Relaxed surfaces of EuPt4Ge12 (Im-3)

Miller indices refer to the conventional cell with roughly a = 8.8 Å. A slab's termination, or an adsorbate's site, needn't be the most stable one. Unless it was free, the lattice is the bulk crystal's, which may come from another functional.

A (100) slab (2 Eu, 24 Ge and 8 Pt atoms, net moment 0.1 μB), relaxed in RPBE with the first 17 atoms held:
34
Lattice="8.8076 0 0 0 8.8076 0 0 0 22.9841" pbc="T T F"
Ge 0 3.12 9.521
Ge 0 5.687 9.521
Ge 3.075 4.404 9.567
Ge 5.733 4.404 9.567
Eu 0 0 10.85
Ge 3.12 1.329 10.85
Ge 5.687 1.329 10.85
Ge 3.12 7.479 10.85
Ge 5.687 7.479 10.85
Ge 3.075 4.404 12.134
Ge 5.733 4.404 12.134
Ge 0 3.12 12.179
Ge 0 5.687 12.179
Pt 2.202 2.202 13.052
Pt 6.606 2.202 13.052
Pt 2.202 6.606 13.052
Pt 6.606 6.606 13.052
Ge 1.262 0 7.834
Ge 7.545 0 7.834
Ge 4.404 1.312 7.985
Ge 4.404 7.496 7.985
Pt 2.189 2.16 8.701
Pt 6.619 2.16 8.701
Pt 2.189 6.648 8.701
Pt 6.619 6.648 8.701
Ge 4.404 1.245 13.613
Ge 4.404 7.562 13.613
Ge 1.228 0 13.825
Ge 7.58 0 13.825
Eu 4.404 4.404 14.85
Ge 1.239 3.099 15.186
Ge 7.568 3.099 15.186
Ge 1.239 5.709 15.186
Ge 7.568 5.709 15.186

A (100) slab (2 Eu, 24 Ge and 8 Pt atoms, net moment 0.1 μB), relaxed in RPBE with the first 17 atoms held:
34
Lattice="8.8076 0 0 0 8.8076 0 0 0 22.9841" pbc="T T F"
Ge 1.262 0 6.584
Ge 7.545 0 6.584
Ge 4.404 1.312 6.735
Ge 4.404 7.496 6.735
Pt 2.189 2.16 7.451
Pt 6.619 2.16 7.451
Pt 2.189 6.648 7.451
Pt 6.619 6.648 7.451
Ge 0 3.12 8.271
Ge 3.075 4.404 8.317
Ge 5.733 4.404 8.317
Ge 0 5.687 8.271
Eu 0 0 9.6
Ge 3.12 1.329 9.6
Ge 5.687 1.329 9.6
Ge 3.12 7.479 9.6
Ge 5.687 7.479 9.6
Ge 3.032 4.404 10.815
Ge 5.776 4.404 10.815
Ge 0 3.107 10.922
Ge 0 5.701 10.922
Pt 2.208 2.198 11.88
Pt 6.6 2.198 11.88
Pt 2.208 6.609 11.88
Pt 6.6 6.609 11.88
Ge 4.404 1.241 12.386
Ge 4.404 7.567 12.386
Ge 1.227 0 12.603
Ge 7.581 0 12.603
Eu 4.404 4.404 13.522
Ge 1.239 3.106 13.988
Ge 7.569 3.106 13.988
Ge 1.239 5.702 13.988
Ge 7.569 5.702 13.988

A (100) slab (2 Eu, 24 Ge and 8 Pt atoms, net moment 0.1 μB), relaxed in RPBE with the first 17 atoms held:
34
Lattice="8.8076 0 0 0 8.8076 0 0 0 22.9841" pbc="T T F"
Ge 1.239 3.099 6.548
Ge 7.568 3.099 6.548
Ge 1.239 5.709 6.548
Ge 7.568 5.709 6.548
Eu 4.404 4.404 6.884
Ge 1.228 0 7.909
Ge 7.58 0 7.909
Ge 4.404 1.245 8.121
Ge 4.404 7.562 8.121
Pt 2.202 2.202 8.682
Pt 6.606 2.202 8.682
Pt 2.202 6.606 8.682
Pt 6.606 6.606 8.682
Ge 0 3.12 9.555
Ge 3.075 4.404 9.6
Ge 5.733 4.404 9.6
Ge 0 5.687 9.555
Eu 0 0 10.901
Ge 3.091 1.287 10.896
Ge 5.717 1.287 10.896
Ge 3.091 7.52 10.896
Ge 5.717 7.52 10.896
Ge 0 3.122 12.211
Ge 3.053 4.404 12.169
Ge 5.754 4.404 12.169
Ge 0 5.686 12.211
Pt 2.183 2.155 13.036
Pt 6.625 2.155 13.036
Pt 2.183 6.653 13.036
Pt 6.625 6.653 13.036
Ge 4.404 1.313 13.737
Ge 4.404 7.495 13.737
Ge 1.263 0 13.918
Ge 7.545 0 13.918

A (100) slab with H added as an adsorbate (2 Eu, 24 Ge, 1 H and 8 Pt atoms, net moment 0.1 μB), relaxed in RPBE with the first 17 atoms held:
35
Lattice="8.8076 0 0 0 8.8076 0 0 0 22.9841" pbc="T T F"
Ge 1.262 0 6.584
Ge 7.545 0 6.584
Ge 4.404 1.312 6.735
Ge 4.404 7.496 6.735
Pt 2.189 2.16 7.451
Pt 6.619 2.16 7.451
Pt 2.189 6.648 7.451
Pt 6.619 6.648 7.451
Ge 0 3.12 8.271
Ge 3.075 4.404 8.317
Ge 5.733 4.404 8.317
Ge 0 5.687 8.271
Eu 0 0 9.6
Ge 3.12 1.329 9.6
Ge 5.687 1.329 9.6
Ge 3.12 7.479 9.6
Ge 5.687 7.479 9.6
Ge 3.009 4.397 10.807
Ge 5.778 4.41 10.803
Ge 0.029 3.108 10.926
Ge 8.779 5.703 10.875
Pt 2.212 2.188 11.876
Pt 6.608 2.225 11.892
Pt 2.174 6.603 11.868
Pt 6.574 6.628 11.859
Ge 4.419 1.22 12.442
Ge 4.365 7.549 12.489
Ge 1.223 0.003 12.615
Ge 7.571 0.013 12.602
Eu 4.387 4.355 13.505
Ge 7.728 3.356 13.839
Ge 1.074 5.462 13.796
Ge 7.45 5.928 14.089
Ge 1.364 2.951 14.193
H 6.846 6.437 15.451

A (100) slab with H added as an adsorbate (2 Eu, 24 Ge, 1 H and 8 Pt atoms), relaxed in RPBE with the first 17 atoms held:
35
Lattice="8.8076 0 0 0 8.8076 0 0 0 22.9841" pbc="T T F"
Ge 1.239 3.099 6.548
Ge 7.568 3.099 6.548
Ge 1.239 5.709 6.548
Ge 7.568 5.709 6.548
Eu 4.404 4.404 6.884
Ge 1.228 0 7.909
Ge 7.58 0 7.909
Ge 4.404 1.245 8.121
Ge 4.404 7.562 8.121
Pt 2.202 2.202 8.682
Pt 6.606 2.202 8.682
Pt 2.202 6.606 8.682
Pt 6.606 6.606 8.682
Ge 0 3.12 9.555
Ge 3.075 4.404 9.6
Ge 5.733 4.404 9.6
Ge 0 5.687 9.555
Eu 8.771 0.044 10.894
Ge 5.64 1.275 10.867
Ge 5.691 7.514 10.866
Ge 3.076 7.585 10.869
Ge 2.992 1.351 10.961
Ge 8.774 3.189 12.222
Ge 3.019 4.478 12.17
Ge 5.703 4.453 12.156
Ge 8.782 5.75 12.197
Pt 6.584 2.202 12.983
Pt 2.149 6.724 13.013
Pt 6.593 6.698 13.02
Pt 2.122 2.289 13.199
Ge 4.37 1.369 13.672
Ge 4.369 7.556 13.7
Ge 1.204 0.066 13.901
Ge 7.498 0.052 13.9
H 1.626 2.994 14.563

A (100) slab with H added as an adsorbate (2 Eu, 24 Ge, 1 H and 8 Pt atoms, net moment 0.1 μB), relaxed in RPBE with the first 17 atoms held:
35
Lattice="8.8076 0 0 0 8.8076 0 0 0 22.9841" pbc="T T F"
Ge 1.239 3.099 6.548
Ge 7.568 3.099 6.548
Ge 1.239 5.709 6.548
Ge 7.568 5.709 6.548
Eu 4.404 4.404 6.884
Ge 1.228 0 7.909
Ge 7.58 0 7.909
Ge 4.404 1.245 8.121
Ge 4.404 7.562 8.121
Pt 2.202 2.202 8.682
Pt 6.606 2.202 8.682
Pt 2.202 6.606 8.682
Pt 6.606 6.606 8.682
Ge 0 3.12 9.555
Ge 3.075 4.404 9.6
Ge 5.733 4.404 9.6
Ge 0 5.687 9.555
Ge 3.117 1.29 10.872
Ge 5.74 1.276 10.879
Ge 3.117 7.518 10.872
Ge 5.74 7.531 10.879
Eu 0.079 0 11.059
Ge 8.767 3.134 12.199
Ge 3.077 4.404 12.169
Ge 5.753 4.404 12.171
Ge 8.767 5.674 12.199
Pt 6.617 2.123 13.035
Pt 2.145 2.17 12.984
Pt 2.145 6.638 12.984
Pt 6.617 6.685 13.035
Ge 4.367 1.317 13.69
Ge 4.367 7.491 13.69
Ge 7.522 0 13.994
Ge 1.29 0 14.071
H 1.682 0 15.595

A (100) slab with CH3 added as an adsorbate (1 C, 2 Eu, 24 Ge, 3 H and 8 Pt atoms, net moment 0.1 μB), relaxed in RPBE with the first 17 atoms held:
38
Lattice="8.8076 0 0 0 8.8076 0 0 0 22.9841" pbc="T T F"
Ge 1.262 0 6.584
Ge 7.545 0 6.584
Ge 4.404 1.312 6.735
Ge 4.404 7.496 6.735
Pt 2.189 2.16 7.451
Pt 6.619 2.16 7.451
Pt 2.189 6.648 7.451
Pt 6.619 6.648 7.451
Ge 0 3.12 8.271
Ge 3.075 4.404 8.317
Ge 5.733 4.404 8.317
Ge 0 5.687 8.271
Eu 0 0 9.6
Ge 3.12 1.329 9.6
Ge 5.687 1.329 9.6
Ge 3.12 7.479 9.6
Ge 5.687 7.479 9.6
Ge 3.024 4.389 10.806
Ge 5.803 4.41 10.801
Ge 0.031 3.102 10.881
Ge 8.778 5.699 10.918
Pt 2.232 2.179 11.889
Pt 6.634 2.206 11.866
Pt 2.195 6.58 11.889
Pt 6.597 6.619 11.871
Ge 4.387 7.581 12.434
Ge 4.446 1.251 12.465
Ge 1.233 8.789 12.595
Ge 7.584 8.804 12.614
Eu 4.436 4.461 13.49
Ge 7.745 3.328 13.804
Ge 1.099 5.442 13.846
Ge 1.367 2.867 14.135
Ge 7.463 5.841 14.172
C 2.058 2.185 15.91
H 3.158 2.174 15.935
H 1.697 1.158 16.048
H 1.675 2.821 16.719

A (100) slab with CH3 added as an adsorbate (1 C, 2 Eu, 24 Ge, 3 H and 8 Pt atoms, net moment 0.1 μB), relaxed in RPBE with the first 17 atoms held:
38
Lattice="8.8076 0 0 0 8.8076 0 0 0 22.9841" pbc="T T F"
Ge 1.239 3.099 6.548
Ge 7.568 3.099 6.548
Ge 1.239 5.709 6.548
Ge 7.568 5.709 6.548
Eu 4.404 4.404 6.884
Ge 1.228 0 7.909
Ge 7.58 0 7.909
Ge 4.404 1.245 8.121
Ge 4.404 7.562 8.121
Pt 2.202 2.202 8.682
Pt 6.606 2.202 8.682
Pt 2.202 6.606 8.682
Pt 6.606 6.606 8.682
Ge 0 3.12 9.555
Ge 3.075 4.404 9.6
Ge 5.733 4.404 9.6
Ge 0 5.687 9.555
Ge 3.122 1.289 10.873
Ge 5.747 1.274 10.876
Ge 3.122 7.519 10.872
Ge 5.747 7.534 10.876
Eu 0.099 0 11.066
Ge 8.779 3.135 12.199
Ge 3.068 4.403 12.171
Ge 5.745 4.404 12.172
Ge 8.779 5.673 12.199
Pt 6.621 2.133 13.026
Pt 2.147 2.159 12.993
Pt 2.147 6.648 12.993
Pt 6.621 6.674 13.026
Ge 4.379 1.314 13.678
Ge 4.379 7.492 13.678
Ge 7.517 0 13.957
Ge 1.295 0 14.128
C 1.639 8.806 16.122
H 2.718 8.805 16.325
H 1.186 0.895 16.564
H 1.185 7.908 16.563

A (100) slab (2 Eu, 24 Ge and 8 Pt atoms), relaxed in RPBE with the first 17 atoms held:
34
Lattice="8.8076 0 0 0 8.8076 0 0 0 22.9841" pbc="T T F"
Ge 1.262 0 6.584
Ge 7.545 0 6.584
Ge 4.404 1.312 6.735
Ge 4.404 7.496 6.735
Pt 2.189 2.16 7.451
Pt 6.619 2.16 7.451
Pt 2.189 6.648 7.451
Pt 6.619 6.648 7.451
Ge 0 3.12 8.271
Ge 3.075 4.404 8.317
Ge 5.733 4.404 8.317
Ge 0 5.687 8.271
Eu 0 0 9.6
Ge 3.12 1.329 9.6
Ge 5.687 1.329 9.6
Ge 3.12 7.479 9.6
Ge 5.687 7.479 9.6
Ge 3.027 4.399 10.814
Ge 5.78 4.409 10.815
Ge 0.048 3.108 10.923
Ge 8.758 5.701 10.926
Pt 2.234 2.191 11.875
Pt 6.628 2.199 11.858
Pt 2.18 6.609 11.86
Pt 6.572 6.618 11.876
Ge 4.442 1.245 12.451
Ge 4.365 7.566 12.452
Ge 1.232 0.009 12.606
Ge 7.574 8.799 12.606
Eu 4.399 4.407 13.545
Ge 7.839 3.39 13.71
Ge 0.977 5.415 13.716
Ge 7.362 5.9 14.243
Ge 1.453 2.901 14.251
